Relaxed structures: F-43m ZnS(110) on Fd-3m Gd2Sn2O7(110)

4 cells of ZnS(110) on 1 of Gd2Sn2O7(110), with [1-10] along [1-10]; the film is strained by −2.9% and −2.9% in the plane and +2.4% along its normal. The learned potential PET-MAD placed the film on the substrate, for up to three pairs of terminations. DFT then relaxed up to 6 Å on each side of the interface, with the rest of the substrate held and the rest of the film rigid, and the same atoms of each slab alone.

The interface (20 Gd, 70 O, 40 S, 20 Sn and 40 Zn atoms), relaxed in r2SCAN+rVV10:
190
Lattice="7.375 0 0 0 10.4299 0 0 0 51.84" pbc="T T F"
O 1.717 2.606 6.77
O 5.655 2.608 6.77
Sn 7.374 3.713 7.029
Gd 3.686 3.908 7.077
O 1.496 5.179 7.192
O 5.879 5.178 7.193
O 3.687 5.889 8.426
O 0 7.39 8.73
O 3.686 10.334 8.716
Gd 1.851 1.314 8.798
Gd 5.525 1.315 8.796
O 3.686 2.787 8.844
Sn 1.758 6.423 8.762
Sn 5.617 6.423 8.762
O 7.374 0.163 8.884
O -0.001 2.985 8.873
O 2.146 7.835 10.18
O 5.227 7.836 10.18
O 1.62 5.188 10.353
O 5.757 5.188 10.353
Gd 0 9.181 10.499
Sn 3.687 9.184 10.455
Sn 0.001 3.899 10.641
Gd 3.689 3.805 10.746
O 1.586 2.621 10.915
O 5.789 2.622 10.917
O 2.111 10.4 10.915
O 5.262 10.401 10.916
O 0 0.397 12.435
Sn 1.844 1.304 12.435
Sn 5.531 1.304 12.435
O 3.688 2.21 12.435
O 0 4.818 12.435
O 3.688 5.215 12.435
Gd 1.844 6.519 12.435
Gd 5.531 6.519 12.435
O 0 7.822 12.435
O 3.688 8.22 12.435
O 2.125 0 13.998
O 5.25 0 13.998
O 1.563 2.608 13.998
O 5.812 2.608 13.998
Sn 0 3.911 14.279
Gd 3.688 3.911 14.279
Gd 0 9.126 14.279
Sn 3.688 9.126 14.279
O 1.563 5.215 14.56
O 5.812 5.215 14.56
O 2.125 7.822 14.56
O 5.25 7.822 14.56
O 0 0 16.123
Gd 1.844 1.304 16.123
Gd 5.531 1.304 16.123
O 3.688 2.608 16.123
O 0 3.005 16.123
O 3.688 5.612 16.123
Sn 1.844 6.519 16.123
Sn 5.531 6.519 16.123
O 0 7.425 16.123
O 3.688 10.033 16.123
O 1.563 5.215 17.686
O 5.812 5.215 17.686
O 2.125 7.822 17.686
O 5.25 7.822 17.686
Sn 0 3.911 17.966
Gd 3.688 3.911 17.966
Gd 0 9.126 17.966
Sn 3.688 9.126 17.966
O 2.125 0 18.247
O 5.25 0 18.247
O 1.563 2.608 18.247
O 5.812 2.608 18.247
O 0 0.398 19.769
Sn 1.827 1.278 19.794
Sn 5.549 1.278 19.794
O 3.688 2.189 19.787
O 0 4.819 19.815
O 3.688 5.244 19.763
Gd 1.859 6.574 19.794
Gd 5.516 6.574 19.794
O 0 7.836 19.834
O 3.688 8.254 19.868
O 1.56 2.595 21.343
O 5.816 2.595 21.343
O 2.104 10.413 21.335
O 5.272 10.413 21.336
Gd 3.688 3.782 21.473
Sn 0.001 3.9 21.632
Gd 0.001 9.18 21.765
Sn 3.688 9.207 21.794
O 1.639 5.191 21.875
O 5.737 5.191 21.875
O 2.132 7.868 22.04
O 5.244 7.868 22.04
O 0.001 0.177 23.399
O 3.688 2.807 23.437
Sn 1.766 6.454 23.428
Sn 5.61 6.453 23.428
Gd 1.861 1.324 23.475
Gd 5.516 1.324 23.475
O 0.001 3.044 23.471
O 0 7.392 23.515
O 3.688 10.331 23.517
O 3.688 6.065 23.879
O 1.538 5.132 24.901
O 5.839 5.131 24.902
Gd 3.688 4.098 25.194
Sn 0.001 3.811 25.341
O 1.679 2.588 25.666
O 5.699 2.589 25.666
S 3.69 0.086 27.165
Zn 1.799 1.373 27.238
Zn 5.581 1.373 27.238
S 0.003 10.401 27.212
S 0.003 5.217 27.578
S 3.69 5.355 27.642
Zn 1.805 6.466 28.008
Zn 5.576 6.466 28.008
Zn 3.691 9.525 29.199
S 1.85 2.624 29.334
S 5.532 2.624 29.334
Zn 0.003 9.518 29.277
Zn 3.691 3.941 29.523
S 1.845 8.1 29.486
S 5.537 8.1 29.486
Zn 0.003 3.92 29.55
S 3.691 0.12 31.328
S 0.004 5.362 31.349
S 0.004 0.147 31.356
Zn 1.858 1.485 31.35
Zn 5.524 1.485 31.35
S 3.691 5.351 31.355
Zn 1.855 6.739 31.367
Zn 5.527 6.739 31.367
S 1.847 2.756 33.298
S 5.535 2.756 33.298
Zn 0.004 4.113 33.299
Zn 3.692 4.113 33.299
S 1.847 7.971 33.298
S 5.535 7.971 33.298
Zn 0.004 9.328 33.299
Zn 3.692 9.328 33.299
S 0.004 0.148 35.243
S 3.691 0.148 35.243
Zn 1.848 1.505 35.243
Zn 5.535 1.505 35.243
S 0.004 5.363 35.243
S 3.691 5.363 35.243
Zn 1.848 6.72 35.243
Zn 5.535 6.72 35.243
S 1.847 2.756 37.188
S 5.535 2.756 37.188
Zn 0.004 4.113 37.188
Zn 3.692 4.113 37.188
S 1.847 7.971 37.188
S 5.535 7.971 37.188
Zn 0.004 9.328 37.188
Zn 3.692 9.328 37.188
S 0.004 0.148 39.133
S 3.691 0.148 39.133
Zn 1.848 1.505 39.133
Zn 5.535 1.505 39.133
S 0.004 5.363 39.133
S 3.691 5.363 39.133
Zn 1.848 6.72 39.133
Zn 5.535 6.72 39.133
Zn 0.003 4.099 41.044
Zn 3.691 4.099 41.044
Zn 0.003 9.314 41.044
Zn 3.691 9.314 41.044
S 1.847 2.734 41.101
S 5.534 2.734 41.101
S 1.847 7.949 41.101
S 5.534 7.949 41.101
S 0.002 0.156 42.98
S 3.689 0.156 42.98
S 0.002 5.371 42.98
S 3.689 5.371 42.98
Zn 1.847 1.524 43.113
Zn 5.534 1.524 43.113
Zn 1.847 6.739 43.113
Zn 5.534 6.739 43.113
Zn 3.685 3.737 44.529
Zn 7.373 3.737 44.529
Zn 3.685 8.952 44.529
Zn 7.373 8.952 44.529
S 1.843 2.646 45.122
S 5.53 2.646 45.122
S 1.843 7.861 45.122
S 5.53 7.861 45.122

The strained slab of F-43m ZnS(110) alone (40 S and 40 Zn atoms), relaxed in r2SCAN+rVV10:
80
Lattice="7.375 0 0 0 10.4299 0 0 0 32" pbc="T T F"
S 0.004 0.004 7.094
S 3.691 0.004 7.092
S 0.004 5.219 7.094
S 3.691 5.219 7.093
Zn 1.847 1.094 7.685
Zn 5.534 1.094 7.686
Zn 1.847 6.309 7.685
Zn 5.534 6.309 7.686
Zn 0.008 4.097 9.104
Zn 3.696 4.097 9.103
Zn 0.008 9.312 9.104
Zn 3.696 9.312 9.103
S 1.851 2.728 9.236
S 5.538 2.728 9.236
S 1.851 7.944 9.236
S 5.538 7.944 9.236
S 0.008 0.094 11.118
S 3.695 0.094 11.118
S 0.008 5.309 11.118
S 3.695 5.309 11.118
Zn 1.852 1.458 11.171
Zn 5.54 1.457 11.171
Zn 1.852 6.673 11.17
Zn 5.54 6.673 11.17
S 1.853 2.724 13.084
S 5.54 2.724 13.084
Zn 0.01 4.081 13.085
Zn 3.697 4.081 13.085
S 1.853 7.939 13.084
S 5.54 7.939 13.084
Zn 0.01 9.296 13.085
Zn 3.697 9.296 13.085
S 0.009 0.117 15.029
S 3.697 0.117 15.029
Zn 1.853 1.474 15.029
Zn 5.541 1.474 15.029
S 0.009 5.332 15.029
S 3.697 5.332 15.029
Zn 1.853 6.689 15.029
Zn 5.541 6.689 15.029
S 1.853 2.724 16.974
S 5.54 2.724 16.974
Zn 0.01 4.081 16.974
Zn 3.697 4.081 16.974
S 1.853 7.939 16.974
S 5.54 7.939 16.974
Zn 0.01 9.296 16.974
Zn 3.697 9.296 16.974
S 0.009 0.117 18.918
S 3.697 0.117 18.918
Zn 1.853 1.474 18.919
Zn 5.541 1.474 18.919
S 0.009 5.332 18.918
S 3.697 5.332 18.918
Zn 1.853 6.689 18.919
Zn 5.541 6.689 18.919
Zn 0.009 4.068 20.83
Zn 3.696 4.068 20.83
Zn 0.009 9.283 20.83
Zn 3.696 9.283 20.83
S 1.852 2.702 20.887
S 5.54 2.702 20.887
S 1.852 7.917 20.887
S 5.54 7.917 20.887
S 0.007 0.124 22.766
S 3.695 0.124 22.766
S 0.007 5.339 22.766
S 3.695 5.339 22.766
Zn 1.852 1.492 22.899
Zn 5.54 1.492 22.899
Zn 1.852 6.707 22.899
Zn 5.54 6.707 22.899
Zn 0.003 3.705 24.315
Zn 3.691 3.705 24.315
Zn 0.003 8.92 24.315
Zn 3.691 8.92 24.315
S 1.848 2.614 24.908
S 5.536 2.614 24.908
S 1.848 7.829 24.908
S 5.536 7.829 24.908
